Relaxed structures: AuNiBi2

One point defect at a time was put into AuNiBi2: Au-on-Ni antisite; Bi-on-Ni antisite; Bi vacancy. The perfect cell has 36 atoms. Its lattice was held, and the atoms relaxed.

AuNiBi2 (P-3m1), relaxed in r2SCAN:
{"group": "P-3m1", "cell": {"a": 4.359, "c": 5.456}, "sites": [["Au", "1b", 0, 0, 0.5], ["Bi", "2d", "1/3", "2/3", 0.7885], ["Ni", "1a", 0, 0, 0]]}

AuNiBi2 (P-3m1), relaxed in PBEsol:
{"group": "P-3m1", "cell": {"a": 4.338, "c": 5.378}, "sites": [["Au", "1b", 0, 0, 0.5], ["Bi", "2d", "1/3", "2/3", 0.7855], ["Ni", "1a", 0, 0, 0]]}

A neutral Au-on-Ni antisite in AuNiBi2 (P-3m1), 36-atom cell, relaxed in r2SCAN:
{"group": "R-3m", "cell": {"a": 13.077, "c": 16.368}, "sites": [["Au", "3a", 0, 0, 0], ["Au", "3b", 0, 0, 0.5], ["Au", "6c", 0, 0, 0.1712], ["Au", "18g", 0, 0.3289, 0.5], ["Bi", "18h", 0.0997, 0.5498, 0.5927], ["Bi", "18h", 0.1102, 0.5551, 0.929], ["Bi", "18h", 0.1105, 0.2211, 0.5966], ["Ni", "6c", 0, 0, 0.3347], ["Ni", "18f", 0, 0.3344, 0]]}

A neutral Au-on-Ni antisite in AuNiBi2 (P-3m1), 36-atom cell, relaxed in PBEsol:
{"group": "R-3m", "cell": {"a": 13.013, "c": 16.135}, "sites": [["Au", "3a", 0, 0, 0], ["Au", "3b", 0, 0, 0.5], ["Au", "6c", 0, 0, 0.171], ["Au", "18g", 0, 0.3286, 0.5], ["Bi", "18h", 0.1001, 0.55, 0.5917], ["Bi", "18h", 0.1102, 0.5551, 0.9281], ["Bi", "18h", 0.1104, 0.2208, 0.596], ["Ni", "6c", 0, 0, 0.3347], ["Ni", "18f", 0, 0.3344, 0]]}

A neutral Bi-on-Ni antisite in AuNiBi2 (P-3m1), 36-atom cell, relaxed in r2SCAN:
{"group": "R-3m", "cell": {"a": 13.077, "c": 16.368}, "sites": [["Au", "3b", 0, 0, 0.5], ["Au", "6c", 0, 0, 0.176], ["Au", "18g", 0, 0.3239, 0.5], ["Bi", "3a", 0, 0, 0], ["Bi", "18h", 0.0851, 0.5425, 0.59], ["Bi", "18h", 0.1083, 0.5542, 0.9293], ["Bi", "18h", 0.1094, 0.2187, 0.5971], ["Ni", "6c", 0, 0, 0.3365], ["Ni", "18f", 0, 0.3364, 0]]}

A neutral Bi-on-Ni antisite in AuNiBi2 (P-3m1), 36-atom cell, relaxed in PBEsol:
{"group": "R-3m", "cell": {"a": 13.013, "c": 16.135}, "sites": [["Au", "3b", 0, 0, 0.5], ["Au", "6c", 0, 0, 0.1754], ["Au", "18g", 0, 0.3234, 0.5], ["Bi", "3a", 0, 0, 0], ["Bi", "18h", 0.0861, 0.5431, 0.5891], ["Bi", "18h", 0.1084, 0.5542, 0.9281], ["Bi", "18h", 0.1092, 0.2184, 0.5967], ["Ni", "6c", 0, 0, 0.3361], ["Ni", "18f", 0, 0.3362, 0]]}

A neutral Bi vacancy in AuNiBi2 (P-3m1), 36-atom cell, relaxed in r2SCAN:
{"group": "R3m", "cell": {"a": 13.077, "c": 16.368}, "sites": [["Au", "9b", 0.1008, 0.5504, 0.0595], ["Au", "9b", 0.1082, 0.2164, 0.0473], ["Au", "9b", 0.1106, 0.2213, 0.7232], ["Bi", "3a", 0, 0, 0.2973], ["Bi", "3a", 0, 0, 0.6236], ["Bi", "9b", 0.2124, 0.1062, 0.8291], ["Bi", "9b", 0.2128, 0.1064, 0.1474], ["Bi", "9b", 0.2215, 0.443, 0.1508], ["Bi", "18c", 0.0018, 0.3339, 0.2927], ["Ni", "9b", 0.0955, 0.5477, 0.5522], ["Ni", "9b", 0.11, 0.2199, 0.2216], ["Ni", "9b", 0.111, 0.222, 0.5566]]}

A neutral Bi vacancy in AuNiBi2 (P-3m1), 36-atom cell, relaxed in PBEsol:
{"group": "R3m", "cell": {"a": 13.013, "c": 16.135}, "sites": [["Au", "9b", 0.1012, 0.5506, 0.0591], ["Au", "9b", 0.1086, 0.2172, 0.0482], ["Au", "9b", 0.1104, 0.2208, 0.7229], ["Bi", "3a", 0, 0, 0.2986], ["Bi", "3a", 0, 0, 0.6243], ["Bi", "9b", 0.2117, 0.1058, 0.8285], ["Bi", "9b", 0.2135, 0.1067, 0.1468], ["Bi", "9b", 0.2214, 0.4428, 0.1493], ["Bi", "18c", 0.002, 0.334, 0.2936], ["Ni", "9b", 0.0953, 0.5476, 0.5526], ["Ni", "9b", 0.1101, 0.2202, 0.2214], ["Ni", "9b", 0.111, 0.2221, 0.5564]]}
